Relaxed crystal structures

SrMn2Ge (Pmmn), relaxed in r2SCAN:
{"group": "Pmmn", "origin": 2, "cell": {"a": 3.773, "b": 3.929, "c": 12.725}, "sites": [["Sr", "2a", 0.25, 0.25, 0.1376], ["Mn", "2a", 0.25, 0.25, 0.501], ["Mn", "2b", 0.25, 0.75, 0.3526], ["Ge", "2b", 0.25, 0.75, 0.6493]]}

SrMn2Ge (Cmcm), relaxed in r2SCAN:
{"group": "Cmcm", "cell": {"a": 4.362, "b": 18.466, "c": 4.37}, "sites": [["Sr", "4c", 0, 0.679, 0.25], ["Mn", "4c", 0, 0.0417, 0.25], ["Mn", "4c", 0, 0.4592, 0.25], ["Ge", "4c", 0, 0.8748, 0.25]]}

SrMn2Ge (P4/nmm), relaxed in r2SCAN:
{"group": "P4/nmm", "origin": 2, "cell": {"a": 4.403, "c": 18.115}, "sites": [["Mn", "2a", 0.75, 0.25, 0], ["Ge", "2c", 0.25, 0.25, 0.0832], ["Sr", "2c", 0.25, 0.25, 0.8645], ["Sr", "2c", 0.25, 0.25, 0.2776], ["Ge", "2c", 0.25, 0.25, 0.6667], ["Mn", "4f", 0.75, 0.25, 0.4171], ["Mn", "2c", 0.25, 0.25, 0.496]]}

SrMn2Ge (P4/nmm), relaxed in r2SCAN:
{"group": "P4/nmm", "origin": 2, "cell": {"a": 4.394, "c": 90.532}, "sites": [["Mn", "2a", 0.75, 0.25, 0], ["Mn", "4f", 0.75, 0.25, 0.0828], ["Mn", "4f", 0.75, 0.25, 0.1655], ["Mn", "4f", 0.75, 0.25, 0.2482], ["Mn", "4f", 0.75, 0.25, 0.331], ["Mn", "4f", 0.75, 0.25, 0.4145], ["Mn", "4f", 0.75, 0.25, 0.4483], ["Mn", "4f", 0.75, 0.25, 0.4831], ["Mn", "2c", 0.25, 0.25, 0.4311], ["Mn", "2c", 0.25, 0.25, 0.5686], ["Mn", "2c", 0.25, 0.25, 0.4657], ["Mn", "2c", 0.25, 0.25, 0.5342], ["Mn", "2c", 0.25, 0.25, 0.5001], ["Ge", "2c", 0.25, 0.25, 0.0167], ["Ge", "2c", 0.25, 0.25, 0.0994], ["Ge", "2c", 0.25, 0.25, 0.1822], ["Ge", "2c", 0.25, 0.25, 0.2649], ["Ge", "2c", 0.25, 0.25, 0.3477], ["Ge", "2c", 0.25, 0.25, 0.9339], ["Ge", "2c", 0.25, 0.25, 0.8512], ["Ge", "2c", 0.25, 0.25, 0.7685], ["Ge", "2c", 0.25, 0.25, 0.6857], ["Ge", "2c", 0.25, 0.25, 0.6024], ["Sr", "2c", 0.25, 0.25, 0.9727], ["Sr", "2c", 0.25, 0.25, 0.0555], ["Sr", "2c", 0.25, 0.25, 0.1382], ["Sr", "2c", 0.25, 0.25, 0.2209], ["Sr", "2c", 0.25, 0.25, 0.3037], ["Sr", "2c", 0.25, 0.25, 0.89], ["Sr", "2c", 0.25, 0.25, 0.8073], ["Sr", "2c", 0.25, 0.25, 0.7246], ["Sr", "2c", 0.25, 0.25, 0.6419], ["Sr", "2c", 0.25, 0.25, 0.3865]]}

SrMn2Ge (Pna21), relaxed in r2SCAN:
{"group": "Pna2_1", "cell": {"a": 7.788, "b": 6.596, "c": 6.87}, "sites": [["Sr", "4a", 0.0203, 0.1327, 0], ["Mn", "4a", 0.1404, 0.3412, 0.488], ["Mn", "4a", 0.1503, 0.5826, 0.1717], ["Ge", "4a", 0.1571, 0.5732, 0.8053]]}

SrMn2Ge (Cmcm), relaxed in r2SCAN:
{"group": "Cmcm", "cell": {"a": 4.379, "b": 19.151, "c": 4.389}, "sites": [["Sr", "4c", 0, 0.1122, 0.25], ["Ge", "4c", 0, 0.3268, 0.25], ["Mn", "4c", 0, 0.4633, 0.25], ["Mn", "4c", 0, 0.75, 0.25]]}

SrMn2Ge (P63/mmc), relaxed in r2SCAN:
{"group": "P6_3/mmc", "cell": {"a": 4.341, "c": 11.342}, "sites": [["Sr", "2c", "1/3", "2/3", 0.25], ["Ge", "2a", 0, 0, 0], ["Mn", "4f", "1/3", "2/3", 0.5416]]}

SrMn2Ge (I4/mmm), relaxed in r2SCAN:
{"group": "I4/mmm", "cell": {"a": 4.409, "c": 36.122}, "sites": [["Mn", "2a", 0, 0, 0], ["Mn", "2b", 0, 0, 0.5], ["Mn", "8g", 0, 0.5, 0.0417], ["Mn", "4d", 0, 0.5, 0.25], ["Ge", "4e", 0, 0, 0.0839], ["Sr", "4e", 0, 0, 0.3881], ["Sr", "4e", 0, 0, 0.182], ["Ge", "4e", 0, 0, 0.2916]]}

SrMn2Ge (C2/m), relaxed in r2SCAN:
{"group": "C2/m", "cell": {"a": 103.777, "b": 4.368, "c": 4.653, "beta": 92.55}, "sites": [["Sr", "4i", 0.1006, 1, 0.3575], ["Sr", "4i", 0.155, 1, 0.9058], ["Sr", "4i", 0.21, 1, 0.4603], ["Sr", "4i", 0.2649, 1, 0.0148], ["Sr", "4i", 0.3198, 1, 0.5693], ["Sr", "4i", 0.3747, 1, 0.1238], ["Mn", "4i", 0.0075, 1, 0.2732], ["Mn", "4i", 0.022, 1, 0.8114], ["Mn", "4i", 0.0359, 1, 0.3345], ["Mn", "4i", 0.0495, 1, 0.8488], ["Mn", "4i", 0.0631, 1, 0.3573], ["Mn", "4i", 0.0768, 1, 0.8504], ["Mn", "4i", 0.4233, 1, 0.7085], ["Mn", "4i", 0.437, 1, 0.2402], ["Mn", "4i", 0.4505, 1, 0.7572], ["Mn", "4i", 0.4644, 1, 0.2658], ["Mn", "4i", 0.478, 1, 0.7692], ["Mn", "4i", 0.4926, 1, 0.2587], ["Ge", "4i", 0.1326, 1, 0.383], ["Ge", "4i", 0.1875, 1, 0.938], ["Ge", "4i", 0.2424, 1, 0.4925], ["Ge", "4i", 0.2974, 1, 0.047], ["Ge", "4i", 0.3523, 1, 0.6014], ["Ge", "4i", 0.4089, 1, 0.166]]}
